Relaxed structures: Fm-3m Rb2PtCl6(111) on Fm-3m CaF2(111)

1 cell of Rb2PtCl6(111) on 3 of CaF2(111), with [1-10] along [1-21]; the film is strained by −4.4% and −4.4% in the plane and +2.9% along its normal. The learned potential PET-MAD placed the film on the substrate, for up to three pairs of terminations. DFT then relaxed up to 6 Å on each side of the interface, with the rest of the substrate held and the rest of the film rigid, and the same atoms of each slab alone.

The interface (18 Ca, 24 Cl, 36 F, 4 Pt and 8 Rb atoms), relaxed in r2SCAN+rVV10:
90
Lattice="0 6.6465 0 -5.7561 -3.3233 0 0 0 53.76" pbc="T T F"
F -5.752 -3.321 6.789
F -3.833 0.002 6.789
F -1.914 3.325 6.789
Ca -5.754 1.106 7.598
Ca -1.917 1.106 7.598
Ca -3.835 4.429 7.598
F -5.752 -1.108 8.388
F -3.833 2.216 8.388
F -1.914 5.539 8.388
F -1.918 1.107 9.931
F -3.837 4.431 9.931
F 0 4.43 9.931
Ca -1.922 -1.108 10.715
Ca -3.841 2.215 10.715
Ca -0.004 2.215 10.715
F -3.837 -0.002 11.503
F -1.919 3.322 11.503
F 0 6.645 11.503
F -1.919 -1.108 13.074
F -3.837 2.216 13.074
F 0 2.215 13.074
Ca -3.837 0 13.858
Ca 0 0 13.858
Ca -1.919 3.323 13.858
F -3.837 -2.216 14.641
F -1.919 1.108 14.641
F 0 4.431 14.641
F -3.837 0 16.208
F 0 0 16.208
F -1.919 3.323 16.208
Ca -3.837 -2.216 16.991
Ca -1.919 1.108 16.991
Ca 0 4.431 16.991
F -1.919 -1.108 17.774
F -3.837 2.216 17.774
F 0 2.215 17.774
F -3.839 -2.214 19.341
F -1.92 1.109 19.347
F -0.002 4.432 19.336
Ca -1.921 -1.103 20.123
Ca -3.836 2.216 20.123
Ca -0.005 2.214 20.123
F -3.859 0 20.913
F -5.747 3.31 20.913
F -1.913 3.342 20.913
F -1.943 -1.065 22.458
F -3.796 2.216 22.458
F -0.028 2.18 22.458
Ca -3.869 -0.008 23.243
Ca -5.737 3.307 23.244
Ca -1.918 3.355 23.243
F -0.004 4.433 23.903
F -3.841 -2.213 24.032
F -1.923 1.111 24.126
Cl -4.816 -0.508 26.614
Cl -4.84 2.758 26.611
Cl -1.899 4.427 26.61
Rb -1.934 1.118 26.803
Pt -0.015 4.442 27.971
Cl -3.915 1.131 29.385
Cl -0.936 2.83 29.385
Cl -0.953 6.046 29.383
Rb -3.854 -2.202 29.496
Rb -0.022 4.45 32.34
Cl -5.731 -2.194 32.443
Cl -2.92 -0.579 32.444
Cl -2.925 2.826 32.445
Pt -3.859 -2.198 33.822
Cl -4.792 -0.574 35.199
Cl -4.798 2.828 35.199
Cl -1.988 4.442 35.201
Rb -1.942 1.125 35.306
Rb -3.859 -2.197 38.185
Cl -1.007 -0.498 38.29
Cl -3.812 1.129 38.288
Cl -1.001 2.744 38.289
Pt -1.941 1.125 39.667
Cl -2.879 -0.495 41.044
Cl -0.069 1.119 41.046
Cl -2.873 2.749 41.044
Rb -0.023 4.449 41.151
Rb -1.937 1.127 44.009
Cl -4.839 -0.495 44.155
Cl -4.838 2.745 44.153
Cl -1.892 4.447 44.15
Pt -0.021 4.449 45.541
Rb -3.861 -2.196 46.88
Cl -3.897 1.125 46.913
Cl -0.966 2.817 46.908
Cl -0.964 6.082 46.907

The strained slab of Fm-3m Rb2PtCl6(111) alone (24 Cl, 4 Pt and 8 Rb atoms), relaxed in r2SCAN+rVV10:
36
Lattice="0 6.6465 0 -5.7561 -3.3233 0 0 0 33.6" pbc="T T F"
Cl -4.842 -0.497 6.667
Rb -1.945 1.132 6.686
Cl -4.841 2.762 6.667
Cl -1.908 4.455 6.667
Pt -0.027 4.456 8.025
Cl -3.909 1.132 9.409
Cl -0.964 2.834 9.409
Cl -0.964 6.078 9.409
Rb -3.865 -2.191 9.543
Rb -0.029 4.457 12.393
Cl -5.738 -2.187 12.496
Cl -2.927 -0.573 12.497
Cl -2.933 2.832 12.498
Pt -3.867 -2.191 13.875
Cl -4.799 -0.567 15.252
Cl -4.805 2.835 15.252
Cl -1.995 4.449 15.254
Rb -1.949 1.132 15.359
Rb -3.867 -2.19 18.238
Cl -1.014 -0.491 18.343
Cl -3.82 1.136 18.341
Cl -1.008 2.751 18.342
Pt -1.948 1.132 19.72
Cl -2.887 -0.488 21.097
Cl -0.077 1.126 21.099
Cl -2.88 2.756 21.097
Rb -0.03 4.456 21.204
Rb -1.944 1.134 24.062
Cl -4.846 -0.488 24.208
Cl -4.845 2.752 24.206
Cl -1.899 4.454 24.203
Pt -0.028 4.456 25.594
Rb -3.869 -2.189 26.933
Cl -0.971 -0.558 26.96
Cl -3.904 1.132 26.966
Cl -0.974 2.824 26.961
